Relaxed structures from a DFT study of an O vacancy near the interface of amorphous HfO2 on amorphous In3GaZn2O8

They can include metastable forms and reference structures, such as a clean host or a free molecule. Learned potentials proposed many of the starting structures, and made any amorphous part.

A periodic cell (Ga20Hf80In60O319Zn40), relaxed in HSE06:
519
Lattice="11 11 0 -11 11 0 0 0 26.6804" pbc="T T T"
O 4.268 5.678 0.317
In 1.753 9.21 0.28
O 4.353 16.778 0.322
In 1.708 20.243 0.271
O 5.143 10.944 0.475
O -5.946 11.015 0.528
O 3.531 8.241 0.675
O -7.534 8.278 0.711
Ga 0.825 15.075 0.747
Ga 0.821 4.068 0.766
O -0.501 5.384 0.912
O -0.488 16.408 0.917
In -1.351 1.81 0.968
In -1.359 12.828 0.955
Zn 6.787 7.395 1.059
O 0.428 7.764 1.114
Zn 5.115 12.824 1.085
Zn -5.906 12.87 1.126
O 0.362 18.809 1.127
O -3.966 5.305 1.433
Zn -4.091 7.396 1.425
O 7.408 9.694 1.439
O -3.999 16.256 1.424
O -3.557 9.67 1.475
O -2.223 18.349 1.479
O -2.135 7.355 1.561
In -1.377 9.398 1.793
In -1.402 20.36 1.792
O 0.593 2.569 1.909
O 0.714 10.198 1.892
In -9.09 11.936 1.926
In 1.916 11.929 1.901
O 0.613 13.577 1.9
O 0.697 21.22 1.901
O 1.924 5.038 1.994
In -6.154 9.508 1.954
In 4.913 9.461 1.969
O 1.937 16.061 1.958
In 3.689 6.48 2.116
In 3.655 17.516 2.102
Zn -3.772 11.39 2.35
In -2.139 16.31 2.335
In -2.1 5.273 2.355
Ga 0.746 6.453 2.413
Zn 7.229 11.388 2.409
O -7.433 13.138 2.433
O 3.583 13.127 2.405
Zn 5.928 15.111 2.419
Ga 0.716 17.455 2.383
O -1.75 11.412 2.482
O 9.232 11.387 2.478
O -4.541 13.261 2.527
O 6.453 13.266 2.515
Zn -5.045 15.115 2.516
O -1.824 3.208 2.775
O -5.625 7.618 2.752
O 5.363 7.58 2.801
O -1.818 14.231 2.756
O -7.888 10.396 2.918
O 3.139 10.381 2.874
O 2.138 7.358 3.248
Zn 3.027 14.794 3.249
O 2.104 18.357 3.243
Zn 3.016 3.79 3.294
O 4.603 16.023 3.429
O 4.589 4.994 3.478
O -5.24 10.683 3.558
O 5.765 10.675 3.579
O -0.531 16.994 3.638
O -0.507 5.98 3.658
In 1.551 9.248 3.69
In 1.518 20.247 3.689
Zn 4.199 11.818 3.834
O -0.74 9.096 3.881
Zn -6.796 11.827 3.851
O -0.762 20.09 3.88
In -0.002 3.345 4.011
Zn -3.199 13.447 3.972
Zn 7.772 13.463 3.98
In -0.001 14.353 3.99
O -3.105 5.629 4.242
O -3.117 16.623 4.244
O 0.644 1.28 4.316
O 0.651 12.285 4.313
In -1.059 11.111 4.526
In 9.931 11.108 4.528
In -5.243 6.574 4.652
In 5.759 6.583 4.669
In -1.773 7.394 4.67
O 1.851 14.986 4.737
In -1.78 18.386 4.688
O 1.839 3.965 4.782
O -3.733 8.095 4.863
O 7.276 8.092 4.923
O -2.997 11.67 4.934
O 7.996 11.681 4.937
In -4.385 9.928 5.333
In 6.615 9.924 5.36
O -7.545 12.302 5.507
O 3.452 12.291 5.494
O -1.209 3.678 5.644
O -1.201 14.674 5.634
O 3.808 6.892 5.697
O -9.172 9.286 5.736
O 1.835 9.29 5.74
O -3.935 14.09 5.678
O 7.058 14.103 5.686
O 3.813 17.9 5.66
Ga -2.915 4.663 5.859
Ga -2.916 15.653 5.853
In 2.592 5.246 6.23
In 2.59 16.251 6.205
O -6.277 9.698 6.331
In -9.488 12.116 6.257
In 1.512 12.114 6.255
O -4.691 5.521 6.35
O 4.723 9.697 6.35
O -4.694 16.503 6.356
Ga -7.668 8.459 6.509
Ga 3.332 8.456 6.525
O -0.363 11.012 6.533
O 10.634 11.012 6.534
O -1.111 7.91 6.554
O -1.098 18.906 6.563
Ga -6.759 11.396 6.919
Ga 4.238 11.4 6.914
In -3.387 12.421 6.944
In 7.611 12.432 6.95
Zn -5.499 14.592 6.875
Zn 5.499 14.598 6.876
Zn 0.306 9.155 6.978
Zn 0.311 20.157 6.984
O -3.573 10.359 7.206
O 7.435 10.372 7.222
O -5.445 12.565 7.397
O 5.55 12.57 7.395
O 3.823 4.239 7.502
O -2.196 5.301 7.46
O 1.009 5.494 7.491
O 3.823 15.258 7.487
O -2.192 16.297 7.452
O 1.012 16.492 7.475
In -0.436 3.957 7.669
In -0.436 14.956 7.66
O 0.835 2.234 7.924
Ga -1.858 7.033 7.945
O -8.282 11.274 7.914
O 2.718 11.282 7.915
O 0.836 13.237 7.919
Ga -1.856 18.028 7.946
O -1.934 2.302 8.072
O -1.934 13.296 8.066
Zn -4.641 6.053 8.171
Zn -4.639 17.046 8.172
O 2.799 19.099 8.24
O 2.8 8.102 8.257
In -0.709 11.563 8.569
In 10.287 11.563 8.57
O -3.47 7.549 8.74
O 7.532 7.544 8.741
O -4.671 15.073 8.813
O 6.326 15.081 8.806
O 0.467 9.751 8.867
O 0.465 20.753 8.871
Zn 1.464 6.706 8.981
Zn 1.466 17.704 8.97
In 7.024 9.65 9.097
In -3.975 9.656 9.091
O -0.598 7.008 9.292
O -0.594 18.002 9.293
Zn -5.582 12.317 9.413
Zn 5.415 12.318 9.412
Zn -8.875 12.917 9.359
Zn 2.123 12.92 9.358
In 4.3 4.455 9.544
In -8.395 9.771 9.528
In 2.604 9.777 9.529
In 4.296 15.461 9.535
O -5.99 10.384 9.574
O 5.011 10.386 9.579
O -1.97 10.03 9.738
O 9.026 10.032 9.743
O -3.715 12.24 9.728
O 7.281 12.257 9.733
In -2.986 14.344 9.746
In -2.989 3.353 9.751
O -0.976 4.224 9.793
O -5.742 6.414 9.828
O 5.261 6.41 9.828
O -0.975 15.221 9.788
O -7.021 13.446 9.891
O 3.978 13.452 9.886
O 2.651 16.643 10.245
O 2.654 5.643 10.25
Ga -0.505 8.788 10.261
Ga -0.505 19.787 10.262
O -0.586 1.188 10.52
O -0.584 12.186 10.52
O 1.315 8.02 10.716
O -8.692 11.434 10.743
O 2.309 11.438 10.743
O 1.321 19.022 10.712
Ga -1.21 5.892 10.78
Ga -1.209 16.889 10.778
In -4.006 7.044 10.985
In 6.995 7.039 10.985
In 3.767 7.172 11.128
In 3.763 18.169 11.132
O 1.642 2.952 11.187
O -3.002 5.258 11.165
O -4.362 9.062 11.159
O 6.633 9.056 11.162
O 1.641 13.952 11.184
O -2.999 16.255 11.166
O -1.846 7.65 11.327
In -2.484 11.57 11.253
In 8.513 11.576 11.253
O -1.845 18.649 11.324
O -7.433 9.136 11.537
O 3.563 9.137 11.54
Ga -5.844 10.12 11.537
Ga 5.154 10.121 11.54
In -0.396 3.018 11.579
In -0.398 14.017 11.577
O -2.491 2.699 11.772
Zn -10.253 11.372 11.844
Zn 0.75 11.374 11.848
O -2.493 13.694 11.767
In -7.445 12.908 11.923
In 3.556 12.912 11.921
O 4.037 4.055 12.114
In 2.026 4.772 12.107
O -0.207 9.678 12.086
O 4.035 15.057 12.113
In 2.024 15.772 12.104
O -0.207 20.675 12.085
O -0.132 5.222 12.168
O -5.582 11.873 12.224
O 5.416 11.876 12.224
O -0.134 16.218 12.166
O -5.603 6.742 12.545
O 5.397 6.742 12.544
In 1.314 8.313 12.786
In 1.313 19.312 12.785
Zn -2.96 4.204 12.906
Zn -2.96 15.199 12.904
O -2.942 10.692 13.03
O 8.053 10.691 13.027
In -1.888 8.787 13.081
In -1.889 19.787 13.079
O -0.172 1.508 13.157
O 2.591 6.587 13.171
O -0.174 12.512 13.158
O 2.591 17.585 13.166
Ga 4.967 5.09 13.272
Ga 4.966 16.09 13.272
O -8.38 12.004 13.567
O 2.618 12.006 13.565
O -5.798 9.85 13.673
O 5.201 9.854 13.672
O -4.613 15.095 13.804
O 6.387 15.095 13.804
O -0.308 7.485 13.859
O -0.31 18.482 13.856
O 1.233 3.93 13.955
Zn -5.134 8.042 13.981
Zn 5.867 8.045 13.977
O 1.232 14.93 13.952
O -3.275 7.74 14.104
O 7.725 7.743 14.106
Hf -4.641 11.411 14.21
Hf 6.358 11.415 14.209
Zn -7.627 10.363 14.33
Zn 3.373 10.367 14.331
O -1.807 4.596 14.417
Hf -0.03 5.576 14.37
O -1.809 15.591 14.416
Hf -0.034 16.573 14.369
O 2.231 19.765 14.649
Hf 1.193 2.029 14.683
O 2.231 8.769 14.651
Zn -1.211 11.739 14.699
Zn 9.792 11.733 14.7
Hf 1.194 13.032 14.684
O 4.315 5.303 15.008
O 4.314 16.302 15.009
O -5.786 12.925 15.1
O 5.212 12.928 15.101
Hf 3.133 7 15.342
Hf 3.128 17.997 15.345
O -10.505 10.953 15.395
O 0.492 10.956 15.394
O -2.925 11.466 15.39
O 8.075 11.466 15.387
Zn -2.712 6.721 15.578
Zn -2.715 17.721 15.579
O -0.553 2.444 15.662
O -6.111 7.976 15.678
O 4.892 7.981 15.674
O -0.552 13.446 15.665
O 1.484 5.921 15.818
Hf -5.18 14.903 15.776
Hf 5.82 14.904 15.776
O 1.48 16.913 15.818
O -5.132 10.764 16.186
O 5.868 10.769 16.186
O -8.535 13.375 16.232
O 2.463 13.38 16.234
O -0.995 16.954 16.248
O -0.992 5.954 16.251
O -7.875 10.714 16.289
O 3.122 10.72 16.289
Hf -1.74 3.866 16.434
O -4.054 5.459 16.392
O -3.518 13.819 16.395
O 7.484 13.818 16.391
Hf -1.743 14.868 16.436
O -4.059 16.461 16.393
Hf -9.626 9.741 16.678
Hf 1.372 9.746 16.677
Hf -6.657 12.211 16.846
Hf 4.342 12.216 16.848
O -3.357 7.945 17.07
O 7.642 7.943 17.075
Hf -5.189 8.936 17.204
Hf 5.814 8.94 17.202
O 2.487 7.838 17.267
Hf -3.215 11.928 17.317
Hf 7.785 11.929 17.314
O -6.341 14.399 17.344
O 4.661 14.401 17.346
O 2.477 18.83 17.261
O -0.204 8.3 17.381
O -0.206 19.297 17.383
O 0.146 4.123 17.595
Hf 0.645 6.424 17.638
O 0.139 15.127 17.599
Hf 0.642 17.422 17.639
O -1.531 10.7 17.674
O 9.467 10.697 17.669
Hf 2.028 3.323 17.909
Hf 2.019 14.326 17.912
O -1.747 2.094 18.236
O -2.357 4.67 18.213
O -1.751 13.097 18.241
O -2.363 15.677 18.212
Hf -1.957 8.822 18.348
O -5.056 12.274 18.322
O 5.943 12.278 18.322
Hf -1.956 19.822 18.349
Hf -3.915 6.029 18.355
O -5.687 7.398 18.441
O 5.307 7.402 18.431
Hf -3.92 17.033 18.358
O -6.502 9.9 18.533
O 4.501 9.909 18.53
O -3.777 10.031 18.528
O 7.223 10.036 18.532
O -9.708 10.687 18.473
O 1.29 10.688 18.474
O 2.185 5.195 18.706
O -7.632 12.891 18.679
O 3.364 12.898 18.682
O 2.178 16.195 18.714
O 0.904 2.149 19.126
O 0.899 13.151 19.126
Hf -0.51 0.58 19.224
Hf -0.511 11.586 19.227
O -5.024 15.82 19.335
O 5.991 15.81 19.336
Hf -0.94 3.693 19.427
Hf -7.372 8.159 19.41
Hf 3.615 8.163 19.381
Hf -5.752 14 19.441
Hf 5.241 14 19.445
Hf -0.948 14.701 19.433
O -0.305 5.896 19.504
O -2.647 7.202 19.501
O -0.315 16.902 19.51
O -2.666 18.213 19.522
O 1.508 7.741 19.755
O 1.515 18.744 19.768
O -0.973 9.501 20.002
Hf -5.101 10.7 20.036
Hf 5.902 10.707 20.035
O -0.967 20.506 19.988
Hf -8.502 11.688 20.091
Hf 2.501 11.688 20.093
O -4.168 13.446 20.506
O 6.834 13.438 20.5
Hf 1.538 5.797 20.627
O 3.628 6.578 20.645
Hf 1.528 16.801 20.637
O -1.164 1.961 20.695
O -2.278 4.522 20.722
O 2.725 9.727 20.741
O -6.482 12.038 20.728
O 4.519 12.046 20.729
O -1.171 12.963 20.702
O -2.292 15.525 20.719
O 3.632 17.564 20.659
O -8.287 9.731 20.756
O -5.938 9.039 20.918
O 5.08 9.035 20.904
O 0.491 4.011 21.031
O -10.364 11.204 21.003
O 0.641 11.206 21.001
O 0.482 15.012 21.035
Hf -1.685 6.359 21.136
O -6.707 14.686 21.133
Hf 0.718 9.096 21.195
O 4.31 14.697 21.157
Hf -1.707 17.363 21.152
Hf 0.699 20.091 21.199
O -3.679 10.636 21.395
O 7.304 10.627 21.424
O -8.697 12.936 21.719
O 2.301 12.944 21.716
O 0.123 6.998 21.887
O 0.102 18.002 21.887
Hf -3.493 14.484 21.994
Hf 7.485 14.511 21.971
Hf 0.321 2.163 22.072
O -2.94 7.621 22.102
Hf 0.315 13.166 22.077
Hf 4.4 5.49 22.201
Hf 4.395 16.504 22.237
O -2.969 18.62 22.154
O -4.583 5.233 22.384
O -4.587 16.189 22.403
O 2.268 5.647 22.527
O 2.257 16.65 22.536
Hf 3.937 9.119 22.597
Hf -7.108 9.16 22.61
Hf -6.84 13.157 22.646
Hf -2.771 9.531 22.672
Hf 8.151 9.528 22.738
Hf 4.149 13.159 22.651
O 1.993 8.574 22.831
O -0.752 9.408 22.805
O 1.952 19.585 22.838
O -0.825 20.413 22.803
O -2.123 5.377 23.069
O 4.189 11.026 23.114
O -6.808 11.059 23.132
O -2.146 16.351 23.06
O 4.836 7.333 23.249
O -4.798 13.355 23.247
O 6.193 13.391 23.234
O -2.107 2.636 23.257
O -6.223 7.387 23.276
O -2.091 13.613 23.275
O 4.046 4.059 23.615
O 4.037 15.059 23.642
O 0.597 0.685 23.716
O 0.603 11.691 23.715
O 0.422 3.258 23.815
Hf -3.713 6.593 23.801
Hf 1.35 6.879 23.803
O 0.43 14.265 23.816
Hf -3.754 17.568 23.807
Hf 1.355 17.874 23.83
O -3.699 8.647 24.271
O -2.362 10.914 24.251
O 8.604 10.92 24.276
O 7.183 8.645 24.369
Hf -1.275 4.236 24.551
O 3.216 12.828 24.559
Hf 7.542 12.752 24.636
O -7.777 12.87 24.579
Hf -1.289 15.233 24.553
Hf -0.465 10.258 24.699
Hf -3.455 12.697 24.666
Hf -0.482 21.251 24.684
O -0.043 5.918 24.91
O -7.237 9.224 24.852
O 3.886 9.168 24.85
O -4.851 11.186 24.936
O 6.142 11.259 24.9
O -0.057 16.92 24.907
O -5.228 5.822 24.996
O 5.772 5.793 25.043
O 2.839 6.332 25.018
O 2.816 17.316 25.051
O 0.617 8.515 25.241
Hf 4.146 11.111 25.244
Hf 1.175 12.923 25.243
O 0.588 19.517 25.244
Hf 1.157 1.906 25.259
Hf -6.86 11.141 25.273
O -2.56 17.214 25.446
O -2.974 3.54 25.458
O -2.558 6.247 25.475
O -2.965 14.503 25.468
Hf 3.847 4.248 25.589
Hf 4.479 7.324 25.603
Hf -6.502 7.406 25.586
Hf 3.856 15.341 25.612
Hf -3.689 9.901 26.084
Hf 7.317 10.026 26.099
O -0.151 0.573 26.19
O -0.421 3.12 26.204
O -1.679 9.157 26.219
O -0.116 11.586 26.196
O -0.409 14.134 26.204
O -1.711 20.178 26.201
O 2.139 3.506 26.286
Zn -4.241 4.706 26.309
O -5.721 14.104 26.348
O 2.166 14.519 26.275
Zn -4.262 15.618 26.327
Hf -0.956 7.115 26.367
O 5.27 14.188 26.421
Hf -0.994 18.126 26.352
O -8.62 11.298 26.498
O 2.425 11.258 26.502
O -4.95 8.312 26.563
O -3.027 11.963 26.616
O 7.97 11.991 26.594
